Relaxed structures: F-43m GaAs(100) on I4/mmm Ba4Sb2O(001)

8 cells of GaAs(100) on 5 of Ba4Sb2O(001), with [001] along [2-10]; the film is strained by +3.9% and +3.9% in the plane and −3.6% along its normal. The learned potential PET-MAD placed the film on the substrate, for up to three pairs of terminations. DFT then relaxed up to 6 Å on each side of the interface, with the rest of the substrate held and the rest of the film rigid, and the same atoms of each slab alone.

The interface (64 As, 60 Ba, 64 Ga, 15 O and 30 Sb atoms), relaxed in r2SCAN+rVV10:
233
Lattice="5.2513 10.5025 0 -10.5025 5.2513 0 0 0 60.48" pbc="T T F"
Ba 0 0.003 6.927
Ba -5.252 5.254 6.927
Ba 0 5.254 6.927
Ba -5.252 10.506 6.927
Ba 0 10.506 6.927
Sb -2.625 2.626 7.494
Sb -7.876 7.878 7.494
Sb -2.625 7.878 7.494
Sb 2.627 7.878 7.494
Sb -2.625 13.129 7.494
O -10.497 5.254 9.563
O -5.246 5.254 9.563
O 0.006 5.254 9.563
O -5.246 10.505 9.563
O 0.005 10.505 9.563
Ba -5.249 2.629 9.914
Ba 0.003 2.629 9.914
Ba -7.879 5.251 9.911
Ba -2.628 5.251 9.911
Ba 2.623 5.251 9.911
Ba -5.249 7.88 9.914
Ba 0.003 7.88 9.914
Ba -2.628 10.502 9.911
Ba 2.623 10.502 9.911
Ba -5.249 13.131 9.914
Sb -2.626 2.626 12.548
Sb -7.877 7.877 12.548
Sb -2.626 7.877 12.548
Sb 2.626 7.877 12.548
Sb -2.626 13.128 12.548
Ba 0 0 13.148
Ba -5.251 5.251 13.148
Ba 0 5.251 13.148
Ba -5.251 10.502 13.148
Ba 0 10.502 13.148
Ba -2.626 2.626 16.047
Ba -7.877 7.877 16.047
Ba -2.626 7.877 16.047
Ba 2.626 7.877 16.047
Ba -2.626 13.128 16.047
Sb 0 0 16.647
Sb -5.251 5.251 16.647
Sb 0 5.251 16.647
Sb -5.251 10.502 16.647
Sb 0 10.502 16.647
Ba -5.251 2.626 19.155
O -2.626 2.626 19.155
Ba 0 2.626 19.155
Ba -7.877 5.251 19.155
Ba -2.626 5.251 19.155
Ba 2.626 5.251 19.155
O -7.877 7.877 19.155
Ba -5.251 7.877 19.155
O -2.626 7.877 19.155
Ba 0 7.877 19.155
O 2.626 7.877 19.155
Ba -2.626 10.502 19.155
Ba 2.626 10.502 19.155
Ba -5.251 13.128 19.155
O -2.626 13.128 19.155
Sb 0 0 21.664
Sb -5.251 5.251 21.664
Sb 0 5.251 21.664
Sb -5.251 10.502 21.664
Sb 0 10.502 21.664
Ba -2.626 2.626 22.263
Ba -7.877 7.877 22.263
Ba -2.626 7.877 22.263
Ba 2.626 7.877 22.263
Ba -2.626 13.128 22.263
Ba 0 0 25.163
Ba -5.251 5.251 25.163
Ba 0 5.251 25.163
Ba -5.251 10.502 25.163
Ba 0 10.502 25.163
Sb -2.626 2.626 25.762
Sb -7.877 7.877 25.762
Sb -2.626 7.877 25.762
Sb 2.626 7.877 25.762
Sb -2.626 13.128 25.762
O -10.418 5.226 27.776
O -0.016 5.234 27.902
O -5.326 5.284 27.871
O -5.253 10.514 27.954
Ba -2.689 5.223 28.118
Ba -0.003 13.11 28.136
Ba -7.888 5.282 28.24
Ba 2.619 5.314 28.226
Ba 0.012 7.81 28.217
Ba -2.633 10.443 28.186
O 0.025 10.419 28.242
Ba 2.75 10.535 28.192
Ba -0.03 2.634 28.274
Ba -5.31 7.885 28.269
Ba -5.193 13.146 28.256
Sb -2.778 2.642 30.5
Sb -2.697 7.808 30.777
Sb 2.812 7.952 30.839
Sb -7.955 8.175 30.847
Sb -2.452 12.851 30.842
Ba 0.347 10.389 31.092
Ba -0.663 5.089 31.658
Ba -5.184 10.591 31.679
Ba -5.156 4.824 31.778
Ba -9.371 5.205 32.513
Ga 3.502 9.01 33.186
Ga -3.234 7.264 33.325
Ga -8.482 9.073 33.335
Ga -1.504 12.218 33.327
As -1.778 0.897 33.99
As -2.893 4.955 34.139
As 1.125 6.048 34.081
As -0.497 10.11 34.14
As -5.511 12.618 34.203
As -6.955 3.83 34.375
As -4.429 9.019 34.378
As -8.109 7.138 34.604
Ga 1.549 10.786 35.497
Ga -0.864 5.487 35.574
Ga 2.989 6.761 35.613
Ga 0.158 1.46 35.68
Ga -4.863 4.284 35.678
Ga -2.353 9.501 35.681
Ga -3.691 13.418 35.72
Ga -6.202 8.111 35.841
As 2.232 8.785 36.914
As -4.256 2.239 36.959
As -0.396 3.501 36.992
As -1.597 7.476 36.958
As -9.585 4.838 37.101
As -5.535 6.151 37.131
As -6.911 10.115 37.082
As -2.979 11.45 37.058
Ga -2.331 2.878 38.377
Ga 1.59 4.18 38.371
Ga -7.571 5.5 38.404
Ga -3.546 6.834 38.392
Ga 0.328 8.137 38.359
Ga 4.176 9.414 38.372
Ga -4.938 10.767 38.41
Ga -0.973 12.089 38.366
As -1.658 0.911 39.743
As -6.91 3.536 39.743
As -2.971 4.849 39.743
As 0.967 6.162 39.743
As -8.222 7.475 39.743
As -4.284 8.788 39.743
As -0.346 10.1 39.743
As -5.597 12.726 39.743
Ga 0.311 1.567 41.104
Ga -4.94 4.193 41.104
Ga -1.002 5.506 41.104
Ga 2.937 6.818 41.104
Ga -6.253 8.131 41.104
Ga -2.315 9.444 41.104
Ga 1.624 10.757 41.104
Ga -3.628 13.382 41.104
As -4.284 2.224 42.465
As -0.346 3.536 42.465
As -9.535 4.849 42.465
As -5.597 6.162 42.465
As -1.658 7.475 42.465
As 2.28 8.788 42.465
As -6.91 10.1 42.465
As -2.971 11.413 42.465
Ga -2.315 2.88 43.827
Ga 1.624 4.193 43.827
Ga -7.566 5.506 43.827
Ga -3.628 6.818 43.827
Ga 0.311 8.131 43.827
Ga 4.249 9.444 43.827
Ga -4.94 10.757 43.827
Ga -1.002 12.07 43.827
As -1.658 0.911 45.188
As -6.91 3.536 45.188
As -2.971 4.849 45.188
As 0.967 6.162 45.188
As -8.222 7.475 45.188
As -4.284 8.788 45.188
As -0.346 10.1 45.188
As -5.597 12.726 45.188
Ga 0.311 1.567 46.549
Ga -4.94 4.193 46.549
Ga -1.002 5.506 46.549
Ga 2.937 6.818 46.549
Ga -6.253 8.131 46.549
Ga -2.315 9.444 46.549
Ga 1.624 10.757 46.549
Ga -3.628 13.382 46.549
As -4.284 2.224 47.91
As -0.346 3.536 47.91
As -9.535 4.849 47.91
As -5.597 6.162 47.91
As -1.658 7.475 47.91
As 2.28 8.788 47.91
As -6.91 10.1 47.91
As -2.971 11.413 47.91
Ga -2.315 2.88 49.272
Ga 1.624 4.193 49.272
Ga -7.566 5.506 49.272
Ga -3.628 6.818 49.272
Ga 0.311 8.131 49.272
Ga 4.249 9.444 49.272
Ga -4.94 10.757 49.272
Ga -1.002 12.07 49.272
As -1.658 0.905 50.624
As -6.91 3.531 50.624
As -2.973 4.854 50.627
As 0.967 6.156 50.624
As -8.225 7.48 50.627
As -4.284 8.782 50.624
As -0.348 10.105 50.627
As -5.599 12.731 50.627
Ga 0.309 1.564 52.022
Ga -4.942 4.19 52.022
Ga -1.004 5.507 52.019
Ga 2.934 6.816 52.022
Ga -6.255 8.133 52.019
Ga -2.317 9.441 52.022
Ga 1.622 10.759 52.019
Ga -3.63 13.384 52.019
As -0.133 3.61 53.48
As -5.385 6.236 53.48
As -1.873 7.404 53.479
As 2.492 8.861 53.48
As -7.124 10.03 53.479
As -2.759 11.487 53.48
As 0.753 12.655 53.479
As -4.498 15.281 53.479
Ga -2.314 2.878 53.553
Ga -7.566 5.504 53.553
Ga 0.311 8.13 53.553
Ga -4.94 10.755 53.553

The strained slab of F-43m GaAs(100) alone (64 As and 64 Ga atoms), relaxed in r2SCAN+rVV10:
128
Lattice="5.2513 10.5025 0 -10.5025 5.2513 0 0 0 33.6" pbc="T T F"
Ga 1.627 4.193 7.032
Ga -3.624 6.819 7.034
Ga 4.252 9.444 7.034
Ga -0.999 12.07 7.032
As -1.724 1.12 7.137
As -6.975 3.746 7.135
As -2.897 4.64 7.138
As 0.902 6.372 7.135
As -8.148 7.266 7.137
As -4.349 8.997 7.137
As -0.272 9.892 7.136
As -5.523 12.517 7.138
Ga 0.316 1.566 8.611
Ga -4.937 4.192 8.611
Ga -0.996 5.506 8.611
Ga 2.94 6.817 8.611
Ga -6.249 8.131 8.611
Ga -2.31 9.444 8.611
Ga 1.628 10.757 8.611
Ga -3.623 13.383 8.61
As -4.272 2.226 10
As -0.348 3.534 10
As -9.523 4.851 10
As -5.599 6.16 10
As -1.646 7.477 10
As 2.278 8.785 10
As -6.897 10.103 10
As -2.974 11.411 10
Ga -2.31 2.881 11.363
Ga 1.629 4.193 11.354
Ga -7.561 5.506 11.363
Ga -3.623 6.819 11.354
Ga 0.316 8.132 11.363
Ga 4.254 9.445 11.354
Ga -4.935 10.758 11.363
Ga -0.997 12.07 11.354
As -1.652 0.912 12.72
As -6.904 3.537 12.72
As -2.965 4.85 12.72
As 0.973 6.163 12.72
As -8.216 7.476 12.72
As -4.278 8.789 12.72
As -0.34 10.101 12.72
As -5.591 12.727 12.72
Ga 0.317 1.568 14.081
Ga -4.934 4.194 14.081
Ga -0.996 5.506 14.081
Ga 2.942 6.819 14.081
Ga -6.247 8.132 14.081
Ga -2.309 9.445 14.081
Ga 1.63 10.758 14.081
Ga -3.622 13.383 14.081
As -4.278 2.224 15.443
As -0.34 3.537 15.443
As -9.529 4.85 15.443
As -5.591 6.163 15.443
As -1.652 7.476 15.443
As 2.286 8.789 15.443
As -6.904 10.101 15.443
As -2.965 11.414 15.443
Ga -2.309 2.881 16.804
Ga 1.63 4.194 16.804
Ga -7.56 5.506 16.804
Ga -3.622 6.819 16.804
Ga 0.317 8.132 16.804
Ga 4.255 9.445 16.804
Ga -4.934 10.758 16.804
Ga -0.996 12.07 16.804
As -1.652 0.912 18.165
As -6.904 3.537 18.165
As -2.965 4.85 18.165
As 0.973 6.163 18.165
As -8.216 7.476 18.165
As -4.278 8.789 18.165
As -0.34 10.101 18.165
As -5.591 12.727 18.165
Ga 0.317 1.568 19.526
Ga -4.934 4.194 19.526
Ga -0.996 5.506 19.526
Ga 2.942 6.819 19.526
Ga -6.247 8.132 19.526
Ga -2.309 9.445 19.526
Ga 1.63 10.758 19.526
Ga -3.622 13.383 19.526
As -4.278 2.224 20.887
As -0.34 3.537 20.887
As -9.529 4.85 20.887
As -5.591 6.163 20.887
As -1.652 7.476 20.887
As 2.286 8.789 20.887
As -6.904 10.101 20.887
As -2.965 11.414 20.887
Ga -2.309 2.881 22.249
Ga 1.63 4.194 22.249
Ga -7.56 5.506 22.249
Ga -3.622 6.819 22.249
Ga 0.317 8.132 22.249
Ga 4.255 9.445 22.249
Ga -4.934 10.758 22.249
Ga -0.996 12.07 22.249
As -1.652 0.906 23.602
As -6.904 3.532 23.602
As -2.967 4.855 23.604
As 0.973 6.157 23.602
As -8.219 7.481 23.604
As -4.278 8.783 23.602
As -0.342 10.106 23.604
As -5.593 12.732 23.604
Ga 0.315 1.565 24.999
Ga -4.936 4.191 24.999
Ga -0.998 5.508 24.996
Ga 2.94 6.817 24.999
Ga -6.249 8.134 24.996
Ga -2.311 9.442 24.999
Ga 1.627 10.76 24.996
Ga -3.624 13.385 24.996
Ga -2.308 2.879 26.53
As -0.127 3.611 26.457
Ga -7.56 5.505 26.53
As -5.379 6.237 26.457
As -1.867 7.405 26.456
Ga 0.317 8.131 26.53
As 2.498 8.862 26.457
As -7.118 10.03 26.456
Ga -4.934 10.756 26.53
As -2.753 11.488 26.457
As 0.759 12.656 26.456
As -4.492 15.282 26.456

The interface (64 As, 60 Ba, 64 Ga, 15 O and 30 Sb atoms), relaxed in r2SCAN+rVV10:
233
Lattice="5.2513 10.5025 0 -10.5025 5.2513 0 0 0 64" pbc="T T F"
Ba 0 0.003 7.486
Ba -5.252 5.254 7.486
Ba 0 5.254 7.486
Ba -5.252 10.506 7.486
Ba 0 10.506 7.486
Sb -2.625 2.626 8.053
Sb -7.876 7.878 8.053
Sb -2.625 7.878 8.053
Sb 2.627 7.878 8.053
Sb -2.625 13.129 8.053
O -10.497 5.254 10.122
O -5.246 5.254 10.122
O 0.006 5.254 10.122
O -5.246 10.505 10.122
O 0.005 10.505 10.122
Ba -5.249 2.629 10.473
Ba 0.003 2.629 10.473
Ba -7.879 5.251 10.47
Ba -2.628 5.251 10.47
Ba 2.623 5.251 10.47
Ba -5.249 7.88 10.473
Ba 0.003 7.88 10.473
Ba -2.628 10.502 10.47
Ba 2.623 10.502 10.47
Ba -5.249 13.131 10.473
Sb -2.626 2.626 13.107
Sb -7.877 7.877 13.107
Sb -2.626 7.877 13.107
Sb 2.626 7.877 13.107
Sb -2.626 13.128 13.107
Ba 0 0 13.707
Ba -5.251 5.251 13.707
Ba 0 5.251 13.707
Ba -5.251 10.502 13.707
Ba 0 10.502 13.707
Ba -2.626 2.626 16.606
Ba -7.877 7.877 16.606
Ba -2.626 7.877 16.606
Ba 2.626 7.877 16.606
Ba -2.626 13.128 16.606
Sb 0 0 17.206
Sb -5.251 5.251 17.206
Sb 0 5.251 17.206
Sb -5.251 10.502 17.206
Sb 0 10.502 17.206
Ba -5.251 2.626 19.715
O -2.626 2.626 19.715
Ba 0 2.626 19.715
Ba -7.877 5.251 19.715
Ba -2.626 5.251 19.715
Ba 2.626 5.251 19.715
O -7.877 7.877 19.715
Ba -5.251 7.877 19.715
O -2.626 7.877 19.715
Ba 0 7.877 19.715
O 2.626 7.877 19.715
Ba -2.626 10.502 19.715
Ba 2.626 10.502 19.715
Ba -5.251 13.128 19.715
O -2.626 13.128 19.715
Sb 0 0 22.223
Sb -5.251 5.251 22.223
Sb 0 5.251 22.223
Sb -5.251 10.502 22.223
Sb 0 10.502 22.223
Ba -2.626 2.626 22.823
Ba -7.877 7.877 22.823
Ba -2.626 7.877 22.823
Ba 2.626 7.877 22.823
Ba -2.626 13.128 22.823
Ba 0 0 25.722
Ba -5.251 5.251 25.722
Ba 0 5.251 25.722
Ba -5.251 10.502 25.722
Ba 0 10.502 25.722
Sb -2.626 2.626 26.322
Sb -7.877 7.877 26.322
Sb -2.626 7.877 26.322
Sb 2.626 7.877 26.322
Sb -2.626 13.128 26.322
O 0.007 0.024 28.386
O -0.005 5.228 28.384
O -5.25 5.251 28.452
Ba 0 2.626 28.813
Ba -5.262 2.685 28.778
Ba -7.909 5.237 28.809
Ba -2.591 5.264 28.812
Ba 2.577 5.28 28.846
Ba -5.237 7.817 28.778
Ba -0.001 7.853 28.834
Ba -2.625 10.503 28.776
Ba 2.676 10.474 28.849
Ba -5.248 13.152 28.833
O -5.265 10.48 28.97
O 0.016 10.525 28.975
Sb -2.643 7.82 31.312
Sb 2.629 7.876 31.274
Sb -2.605 13.186 31.31
Sb -2.525 2.584 31.42
Sb -7.973 7.913 31.415
Ba -5.153 10.361 31.771
Ba -0.099 10.644 31.771
Ba -5.25 5.25 32.332
Ba -0.014 5.729 32.657
Ba -5.227 15.288 32.651
As -2.659 3.911 33.752
As -7.831 6.604 33.757
As 0.304 8.659 34.239
As -5.531 12.356 34.235
Ga -1.465 8.673 35.822
Ga -3.761 12.343 35.817
Ga -3.825 3.468 35.898
Ga -6.662 7.042 35.902
Ga 1.593 9.613 35.944
Ga -6.822 11.402 35.94
Ga -1.48 4.237 35.989
Ga -9.008 6.272 35.99
As -5.241 5.256 36.936
As -1.35 6.531 37.015
As -2.615 10.508 37.015
As -3.88 14.482 37.016
As 0.01 2.631 37.072
As -6.577 9.234 37.051
As 1.348 11.781 37.053
As 2.638 7.881 37.274
Ga -7.158 4.599 38.388
Ga -3.323 5.914 38.388
Ga -4.574 9.816 38.436
Ga -0.657 11.199 38.436
Ga -1.933 1.918 38.456
Ga 0.581 7.2 38.481
Ga -8.548 8.596 38.454
Ga -5.81 13.815 38.482
As -2.622 3.935 39.773
As 1.305 5.277 39.838
As -7.859 6.579 39.772
As -3.926 7.866 39.805
As -0.013 9.213 39.8
As 3.968 10.487 39.838
As -5.216 11.801 39.801
As -1.303 13.149 39.805
Ga -4.584 3.287 41.165
Ga -0.645 4.6 41.165
Ga -9.835 5.913 41.165
Ga -5.897 7.226 41.165
Ga -1.958 8.538 41.165
Ga 1.98 9.851 41.165
Ga -7.209 11.164 41.165
Ga -3.271 12.477 41.165
As 0.011 2.631 42.526
As -5.24 5.256 42.526
As -1.302 6.569 42.526
As 2.637 7.882 42.526
As -6.553 9.195 42.526
As -2.615 10.508 42.526
As 1.324 11.82 42.526
As -3.927 14.446 42.526
Ga -1.958 1.974 43.888
Ga -7.209 4.6 43.888
Ga -3.271 5.913 43.888
Ga 0.667 7.226 43.888
Ga -8.522 8.538 43.888
Ga -4.584 9.851 43.888
Ga -0.645 11.164 43.888
Ga -5.897 13.79 43.888
As -2.615 3.943 45.249
As 1.324 5.256 45.249
As -7.866 6.569 45.249
As -3.927 7.882 45.249
As 0.011 9.195 45.249
As 3.95 10.508 45.249
As -5.24 11.82 45.249
As -1.302 13.133 45.249
Ga -4.584 3.287 46.61
Ga -0.645 4.6 46.61
Ga -9.835 5.913 46.61
Ga -5.897 7.226 46.61
Ga -1.958 8.538 46.61
Ga 1.98 9.851 46.61
Ga -7.209 11.164 46.61
Ga -3.271 12.477 46.61
As 0.011 2.631 47.971
As -5.24 5.256 47.971
As -1.302 6.569 47.971
As 2.637 7.882 47.971
As -6.553 9.195 47.971
As -2.615 10.508 47.971
As 1.324 11.82 47.971
As -3.927 14.446 47.971
Ga -1.958 1.974 49.333
Ga -7.209 4.6 49.333
Ga -3.271 5.913 49.333
Ga 0.667 7.226 49.333
Ga -8.522 8.538 49.333
Ga -4.584 9.851 49.333
Ga -0.645 11.164 49.333
Ga -5.897 13.79 49.333
As -2.615 3.943 50.694
As 1.324 5.256 50.694
As -7.866 6.569 50.694
As -3.927 7.882 50.694
As 0.011 9.195 50.694
As 3.95 10.508 50.694
As -5.24 11.82 50.694
As -1.302 13.133 50.694
Ga -4.563 3.296 52.058
Ga -0.669 4.592 52.059
Ga -9.815 5.922 52.058
Ga -5.92 7.218 52.059
Ga -1.938 8.548 52.058
Ga 1.957 9.843 52.059
Ga -7.189 11.173 52.058
Ga -3.294 12.469 52.059
As 0.006 2.63 53.444
As -5.245 5.256 53.444
As -1.308 6.568 53.443
As 2.632 7.881 53.444
As -6.559 9.193 53.443
As -2.619 10.507 53.444
As 1.318 11.819 53.443
As -3.934 14.445 53.443
Ga -1.792 1.456 54.692
Ga 1.805 3.796 54.697
Ga -7.044 4.081 54.692
Ga -3.446 6.421 54.697
Ga 0.833 6.707 54.692
Ga 4.43 9.047 54.697
Ga -4.418 9.333 54.692
Ga -0.821 11.672 54.697
As 1.317 5.256 56.454
As -3.934 7.881 56.454
As 3.943 10.507 56.454
As -1.308 13.133 56.454

The strained slab of F-43m GaAs(100) alone (64 As and 64 Ga atoms), relaxed in r2SCAN+rVV10:
128
Lattice="5.2513 10.5025 0 -10.5025 5.2513 0 0 0 35.84" pbc="T T F"
As -2.647 4.055 6.721
As -7.824 6.456 6.721
As 0.055 9.076 6.721
As -5.273 11.939 6.721
Ga -4.05 3.473 8.473
Ga -1.175 4.431 8.474
Ga -9.299 6.089 8.472
Ga -6.425 7.049 8.474
Ga -1.421 8.714 8.472
Ga 1.454 9.674 8.473
Ga -6.676 11.351 8.472
Ga -3.8 12.308 8.474
As 0.014 2.635 9.727
As -5.238 5.261 9.735
As -1.299 6.573 9.735
As 2.64 7.886 9.735
As -6.551 9.2 9.726
As -2.611 10.511 9.727
As 1.326 11.825 9.726
As -3.925 14.45 9.735
Ga -1.947 1.953 11.116
Ga -7.202 4.59 11.115
Ga -3.274 5.933 11.115
Ga 0.675 7.216 11.115
Ga -8.529 8.569 11.116
Ga -4.573 9.83 11.116
Ga -0.651 11.195 11.116
Ga -5.899 13.81 11.115
As -2.61 3.945 12.472
As 1.326 5.267 12.492
As -7.864 6.579 12.473
As -3.923 7.883 12.493
As 0.013 9.205 12.473
As 3.954 10.508 12.492
As -5.235 11.821 12.472
As -1.3 13.143 12.493
Ga -4.581 3.295 13.841
Ga -0.643 4.608 13.841
Ga -9.832 5.921 13.841
Ga -5.894 7.233 13.841
Ga -1.956 8.546 13.841
Ga 1.983 9.859 13.841
Ga -7.207 11.172 13.841
Ga -3.268 12.485 13.841
As 0.014 2.638 15.202
As -5.238 5.264 15.202
As -1.299 6.577 15.202
As 2.639 7.89 15.202
As -6.55 9.203 15.202
As -2.612 10.515 15.202
As 1.327 11.828 15.202
As -3.925 14.454 15.202
Ga -1.956 1.982 16.564
Ga -7.207 4.608 16.564
Ga -3.268 5.92 16.564
Ga 0.67 7.233 16.564
Ga -8.52 8.546 16.564
Ga -4.581 9.859 16.564
Ga -0.643 11.172 16.564
Ga -5.894 13.797 16.564
As -2.612 3.951 17.925
As 1.327 5.264 17.925
As -7.863 6.577 17.925
As -3.925 7.89 17.925
As 0.014 9.203 17.925
As 3.952 10.515 17.925
As -5.238 11.828 17.925
As -1.299 13.141 17.925
Ga -4.581 3.295 19.286
Ga -0.643 4.608 19.286
Ga -9.832 5.921 19.286
Ga -5.894 7.233 19.286
Ga -1.956 8.546 19.286
Ga 1.983 9.859 19.286
Ga -7.207 11.172 19.286
Ga -3.268 12.485 19.286
As 0.014 2.638 20.647
As -5.238 5.264 20.647
As -1.299 6.577 20.647
As 2.639 7.89 20.647
As -6.55 9.203 20.647
As -2.612 10.515 20.647
As 1.327 11.828 20.647
As -3.925 14.454 20.647
Ga -1.956 1.982 22.008
Ga -7.207 4.608 22.008
Ga -3.268 5.92 22.008
Ga 0.67 7.233 22.008
Ga -8.52 8.546 22.008
Ga -4.581 9.859 22.008
Ga -0.643 11.172 22.008
Ga -5.894 13.797 22.008
As -2.612 3.951 23.37
As 1.327 5.264 23.37
As -7.863 6.577 23.37
As -3.925 7.89 23.37
As 0.014 9.203 23.37
As 3.952 10.515 23.37
As -5.238 11.828 23.37
As -1.299 13.141 23.37
Ga -4.561 3.304 24.734
Ga -0.666 4.6 24.735
Ga -9.812 5.93 24.734
Ga -5.917 7.225 24.735
Ga -1.935 8.555 24.734
Ga 1.96 9.851 24.735
Ga -7.186 11.181 24.734
Ga -3.292 12.477 24.735
As 0.009 2.638 26.12
As -5.242 5.263 26.12
As -1.305 6.575 26.118
As 2.635 7.889 26.12
As -6.557 9.201 26.118
As -2.617 10.515 26.12
As 1.32 11.827 26.118
As -3.931 14.452 26.118
Ga -1.79 1.463 27.368
Ga 1.807 3.803 27.373
Ga -7.041 4.089 27.368
Ga -3.444 6.429 27.373
Ga 0.836 6.715 27.368
Ga 4.433 9.055 27.373
Ga -4.415 9.34 27.368
Ga -0.818 11.68 27.373
As 1.32 5.263 29.13
As -3.931 7.889 29.13
As 3.946 10.515 29.13
As -1.306 13.14 29.13
